Relaxed structures: Pmmn CuTe(001) on Fm-3m Au(100)

4 cells of CuTe(001) on 6 of Au(100), with [010] along [001]; the film is strained by +3.2% and −3.5% in the plane and −0.3% along its normal. The learned potential PET-MAD placed the film on the substrate, for up to three pairs of terminations. DFT then relaxed up to 6 Å on each side of the interface, with the rest of the substrate held and the rest of the film rigid, and the same atoms of each slab alone.

The interface (36 Au, 16 Cu and 16 Te atoms), relaxed in r2SCAN+rVV10:
68
Lattice="2.9074 2.9074 0 -8.722 8.722 0 0 0 38.4" pbc="T T F"
Au -1.451 4.355 7.409
Au 1.456 4.355 7.409
Au -4.358 7.262 7.409
Au -1.451 7.262 7.409
Au -7.266 10.17 7.409
Au -4.358 10.17 7.409
Au 0.001 2.9 9.446
Au -2.906 5.807 9.446
Au 0.001 5.807 9.446
Au -5.814 8.715 9.446
Au -2.906 8.715 9.446
Au -5.814 11.622 9.446
Au -1.447 1.457 11.513
Au -4.354 4.364 11.513
Au -1.447 4.364 11.513
Au -7.262 7.271 11.513
Au -4.354 7.271 11.513
Au -7.262 10.179 11.513
Au 0.005 0.012 13.562
Au -2.896 2.913 13.562
Au 0.002 2.909 13.56
Au -5.803 5.827 13.56
Au -2.906 5.823 13.562
Au -5.807 8.725 13.562
Au -1.454 1.456 15.633
Au 1.451 1.47 15.601
Au -4.361 4.38 15.6
Au -1.441 4.363 15.598
Au -7.255 7.273 15.598
Au -4.348 7.285 15.632
Au -2.877 5.843 17.634
Au -0.017 5.813 17.633
Au -5.794 8.755 17.632
Au -5.825 11.617 17.635
Au 0.018 2.934 17.669
Au -2.916 8.722 17.668
Te -2.916 4.401 20.226
Te -7.281 8.755 20.225
Te -0.615 2.339 20.348
Te -5.222 6.449 20.348
Cu 0.784 3.765 21.933
Cu -1.458 5.849 21.882
Cu -3.731 7.95 21.935
Cu -5.817 10.2 21.88
Cu 0.459 1.093 22.548
Cu -1.859 3.421 22.561
Cu -3.975 5.379 22.556
Cu -6.294 7.695 22.559
Te 1.839 2.634 24.103
Te -0.315 4.8 24.119
Te -2.61 6.906 24.112
Te -4.77 9.064 24.116
Te -0.741 2.216 27.256
Te -2.921 4.396 27.256
Te -5.102 6.577 27.256
Te -7.282 8.757 27.256
Cu 0.712 3.674 28.854
Cu -1.468 5.854 28.854
Cu -3.649 8.035 28.854
Cu -5.829 10.215 28.854
Cu 0.344 1.121 29.484
Cu -1.837 3.301 29.484
Cu -4.017 5.482 29.484
Cu -6.197 7.662 29.484
Te 1.801 2.569 31.092
Te -0.38 4.75 31.092
Te -2.56 6.93 31.092
Te -4.741 9.111 31.092

The strained slab of Pmmn CuTe(001) alone (16 Cu and 16 Te atoms), relaxed in r2SCAN+rVV10:
32
Lattice="2.9074 2.9074 0 -8.722 8.722 0 0 0 24" pbc="T T F"
Te -0.748 2.217 6.621
Te -2.929 4.397 6.621
Te -5.109 6.578 6.621
Te -7.289 8.758 6.621
Cu 0.708 3.668 8.22
Cu -1.473 5.849 8.22
Cu -3.653 8.029 8.22
Cu -5.834 10.21 8.22
Cu 0.344 1.125 8.843
Cu -1.836 3.305 8.843
Cu -4.017 5.486 8.843
Cu -6.197 7.666 8.843
Te 1.797 2.579 10.432
Te -0.383 4.76 10.432
Te -2.564 6.941 10.432
Te -4.744 9.121 10.432
Te -0.742 2.217 13.514
Te -2.922 4.397 13.514
Te -5.103 6.578 13.514
Te -7.283 8.758 13.514
Cu 0.711 3.675 15.112
Cu -1.469 5.855 15.112
Cu -3.649 8.036 15.112
Cu -5.83 10.216 15.112
Cu 0.343 1.122 15.742
Cu -1.837 3.302 15.742
Cu -4.018 5.483 15.742
Cu -6.198 7.663 15.742
Te 1.8 2.57 17.35
Te -0.38 4.751 17.35
Te -2.561 6.931 17.35
Te -4.741 9.112 17.35
